Relaxed crystal structures

BaClF (P4/nmm), relaxed in PBE:
{"group": "P4/nmm", "origin": 2, "cell": {"a": 4.432, "c": 7.327}, "sites": [["Ba", "2c", 0.25, 0.25, 0.204], ["Cl", "2c", 0.25, 0.25, 0.6468], ["F", "2a", 0.75, 0.25, 0]]}

Ba3ClF5 (P21/m), relaxed in PBE:
{"group": "P2_1/m", "cell": {"a": 8.249, "b": 4.216, "c": 10.729, "beta": 100.88}, "sites": [["Ba", "2e", 0.2461, 0.75, 0.9713], ["Ba", "2e", 0.0721, 0.75, 0.3438], ["Ba", "2e", 0.601, 0.75, 0.3519], ["Cl", "2e", 0.3069, 0.25, 0.2197], ["F", "2e", 0.8152, 0.25, 0.279], ["F", "2e", 0.9628, 0.75, 0.098], ["F", "2e", 0.5832, 0.75, 0.1009], ["F", "2e", 0.3718, 0.75, 0.492], ["F", "2e", 0.8786, 0.75, 0.5099]]}

BaF2 (P21), relaxed in PBE:
{"group": "P2_1", "cell": {"a": 8.183, "b": 4.272, "c": 10.533, "beta": 101.02}, "sites": [["Ba", "2a", 0.2467, 0.75, 0.9809], ["Ba", "2a", 0.075, 0.6927, 0.3427], ["Ba", "2a", 0.5959, 0.6977, 0.3465], ["F", "2a", 0.305, 0.4967, 0.2192], ["F", "2a", 0.8151, 0.2641, 0.274], ["F", "2a", 0.9619, 0.7663, 0.0933], ["F", "2a", 0.5838, 0.7669, 0.0941], ["F", "2a", 0.3788, 0.7033, 0.504], ["F", "2a", 0.8754, 0.6974, 0.5169]]}

BaF2 (P21/m), relaxed in PBE:
{"group": "P2_1/m", "cell": {"a": 8.063, "b": 4.069, "c": 10.577, "beta": 100.51}, "sites": [["Ba", "2e", 0.2468, 0.75, 0.9856], ["Ba", "2e", 0.0829, 0.75, 0.3405], ["Ba", "2e", 0.5923, 0.75, 0.3428], ["F", "2e", 0.3024, 0.25, 0.2284], ["F", "2e", 0.8126, 0.25, 0.2699], ["F", "2e", 0.9659, 0.75, 0.0935], ["F", "2e", 0.5781, 0.75, 0.0939], ["F", "2e", 0.3755, 0.75, 0.4964], ["F", "2e", 0.8756, 0.75, 0.5041]]}

Ba3ClF5 (Amm2), relaxed in PBE:
{"group": "Amm2", "cell": {"a": 4.189, "b": 12.359, "c": 6.955}, "sites": [["Ba", "2b", 0.5, 0, 0], ["Ba", "4d", 0, 0.1784, 0.4694], ["Cl", "2b", 0.5, 0, 0.555], ["F", "2a", 0, 0, 0.2317], ["F", "4d", 0, 0.1286, 0.8468], ["F", "4e", 0.5, 0.2045, 0.1812]]}

BaF2 (P21/m), relaxed in PBE:
{"group": "P2_1/m", "cell": {"a": 11.019, "b": 4.183, "c": 7.828, "beta": 104.57}, "sites": [["Ba", "2e", 0.1535, 0.25, 0.9397], ["Ba", "2e", 0.1706, 0.75, 0.4419], ["Ba", "2e", 0.5023, 0.25, 0.7455], ["F", "2e", 0.0943, 0.75, 0.092], ["F", "2e", 0.038, 0.75, 0.6866], ["F", "2e", 0.249, 0.25, 0.6657], ["F", "2e", 0.2629, 0.25, 0.2855], ["F", "2e", 0.4169, 0.75, 0.5562], ["F", "2e", 0.4086, 0.25, 0.0317]]}
